Relaxed crystal structures

LuBe13 (Fm-3c), relaxed in r2SCAN:
{"group": "Fm-3c", "cell": {"a": 10.098}, "sites": [["Lu", "8a", 0.25, 0.25, 0.25], ["Be", "8b", 0, 0, 0], ["Be", "96i", 0, 0.1147, 0.177]]}

BaCu13 (Fm-3c), relaxed in r2SCAN:
{"group": "Fm-3c", "cell": {"a": 11.605}, "sites": [["Ba", "8a", 0.25, 0.25, 0.25], ["Cu", "8b", 0, 0, 0], ["Cu", "96i", 0, 0.1143, 0.1792]]}

CsCd13 (Fm-3c), relaxed in r2SCAN:
{"group": "Fm-3c", "cell": {"a": 13.938}, "sites": [["Cs", "8a", 0.25, 0.25, 0.25], ["Cd", "8b", 0, 0, 0], ["Cd", "96i", 0, 0.1206, 0.1799]]}

Li12BaSn (Fm-3c), relaxed in r2SCAN:
{"group": "Fm-3c", "cell": {"a": 14.04}, "sites": [["Ba", "8a", 0.25, 0.25, 0.25], ["Sn", "8b", 0, 0, 0], ["Li", "96i", 0, 0.1152, 0.1721]]}

Li12BaHg (Fm-3c), relaxed in r2SCAN:
{"group": "Fm-3c", "cell": {"a": 13.919}, "sites": [["Ba", "8a", 0.25, 0.25, 0.25], ["Hg", "8b", 0, 0, 0], ["Li", "96i", 0, 0.1145, 0.1735]]}

Li12RaHg (Fm-3c), relaxed in r2SCAN:
{"group": "Fm-3c", "cell": {"a": 14.028}, "sites": [["Ra", "8a", 0.25, 0.25, 0.25], ["Hg", "8b", 0, 0, 0], ["Li", "96i", 0, 0.113, 0.173]]}

BaZn13 (Fm-3c), relaxed in r2SCAN:
{"group": "Fm-3c", "cell": {"a": 12.191}, "sites": [["Ba", "8a", 0.25, 0.25, 0.25], ["Zn", "8b", 0, 0, 0], ["Zn", "96i", 0, 0.1194, 0.1786]]}

ZrBe13 (Fm-3c), relaxed in r2SCAN:
{"group": "Fm-3c", "cell": {"a": 9.993}, "sites": [["Zr", "8a", 0.25, 0.25, 0.25], ["Be", "8b", 0, 0, 0], ["Be", "96i", 0, 0.1155, 0.1774]]}

Li12SrHg (Fm-3c), relaxed in r2SCAN:
{"group": "Fm-3c", "cell": {"a": 13.695}, "sites": [["Sr", "8a", 0.25, 0.25, 0.25], ["Hg", "8b", 0, 0, 0], ["Li", "96i", 0, 0.1175, 0.1745]]}

Li12CaHg (Fm-3c), relaxed in r2SCAN:
{"group": "Fm-3c", "cell": {"a": 13.492}, "sites": [["Ca", "8a", 0.25, 0.25, 0.25], ["Hg", "8b", 0, 0, 0], ["Li", "96i", 0, 0.1194, 0.1745]]}

Li12AcHg (Fm-3c), relaxed in r2SCAN:
{"group": "Fm-3c", "cell": {"a": 13.582}, "sites": [["Ac", "8a", 0.25, 0.25, 0.25], ["Hg", "8b", 0, 0, 0], ["Li", "96i", 0, 0.1182, 0.1753]]}

MgBe13 (Fm-3c), relaxed in r2SCAN:
{"group": "Fm-3c", "cell": {"a": 10.085}, "sites": [["Mg", "8a", 0.25, 0.25, 0.25], ["Be", "8b", 0, 0, 0], ["Be", "96i", 0, 0.1126, 0.1777]]}
